Relaxed structures: In0.125Ga0.875As/Al0.75Ga0.25As0.75P0.25 on GaAs(001)

Each layer is strained to the substrate's lattice, and an alloy is one quasirandom cell.

A superlattice of the two layers (Al18As43Ga26In4P5), relaxed in r2SCAN:
96
Lattice="7.9917 0 0 0 7.9917 0 0 0 33.9772" pbc="T T T"
Ga 0.028 4.021 0.738
Ga 3.975 4.012 0.742
In 0.018 7.978 0.716
Ga 3.983 7.979 0.725
As 5.999 4.089 2.105
As 2.001 3.997 2.204
As 5.904 7.897 2.184
As 2.089 0.005 2.263
In 5.986 2.018 3.642
Ga 2.015 5.985 3.649
Ga 5.98 5.975 3.643
Ga 2.017 2.011 3.656
As 0.091 1.996 5.142
As 0 5.994 5.058
As 3.999 5.98 5.082
As 3.913 2.004 5.163
Ga 0.018 4.012 6.513
Ga 3.985 4.009 6.515
Ga 0.016 7.974 6.515
Ga 3.984 7.972 6.519
As 2.013 4.009 7.925
As 5.984 3.996 7.904
As 2 7.978 7.946
As 5.996 7.99 7.924
Ga 2.015 2.011 9.334
Ga 5.98 2.009 9.334
Ga 2.014 5.981 9.334
Ga 5.977 5.981 9.333
As 0.003 2.082 10.709
As 0.012 5.912 10.687
As 3.995 1.992 10.789
As 3.981 5.997 10.769
Ga 0.021 4.012 12.187
Ga 3.985 4.007 12.192
In 0.029 7.98 12.219
Ga 3.974 7.977 12.212
As 2.004 3.994 13.645
As 5.999 4.082 13.563
As 5.899 7.897 13.665
As 2.097 0.004 13.769
Ga 2.023 2.036 15.13
In 5.986 2.021 15.117
Ga 2.017 5.958 15.12
Ga 5.973 5.963 15.108
As 7.986 5.975 16.517
As 0.097 2.011 16.614
As 3.915 2.027 16.646
As 3.999 5.954 16.556
Al 0.021 7.969 17.943
Ga 4.011 4.011 18.041
Al 7.968 4.013 17.997
Ga 3.974 7.967 17.959
As 5.998 7.989 19.334
As 1.983 4.016 19.417
P 5.999 3.997 19.354
As 1.991 7.968 19.396
Al 5.989 2.035 20.71
Al 5.993 5.955 20.71
Al 1.999 1.993 20.789
Al 1.996 5.996 20.827
As 4.022 2.007 22.171
As 7.962 2.002 22.155
As 4.031 5.984 22.171
As 7.952 5.99 22.171
Al 7.934 0.005 23.563
Al 4.047 4.001 23.596
Al 7.939 3.992 23.574
Ga 4.054 7.986 23.581
As 1.988 4.007 24.935
P 6.002 4.003 24.947
As 1.985 7.983 24.933
P 6.005 7.987 24.941
Ga 5.997 1.994 26.246
Al 1.986 2.003 26.318
Al 6.036 5.999 26.278
Al 1.946 5.991 26.36
As 4.016 1.996 27.672
As 7.964 2.003 27.698
As 4.017 5.999 27.669
P 7.96 5.99 27.693
Al 7.969 7.951 29.049
Ga 4.013 0.001 29.083
Ga 4.054 3.998 29.069
Al 7.932 4.038 29.073
As 2.01 3.993 30.412
As 1.986 0.006 30.459
P 5.979 4.004 30.453
As 6.001 7.988 30.505
Al 5.979 2.065 31.838
Al 5.967 5.932 31.844
Al 2.019 5.973 31.825
Al 2.01 2.023 31.854
As 7.989 2.107 33.216
As 0.014 5.893 33.175
As 3.997 2.009 33.295
As 3.975 5.986 33.274
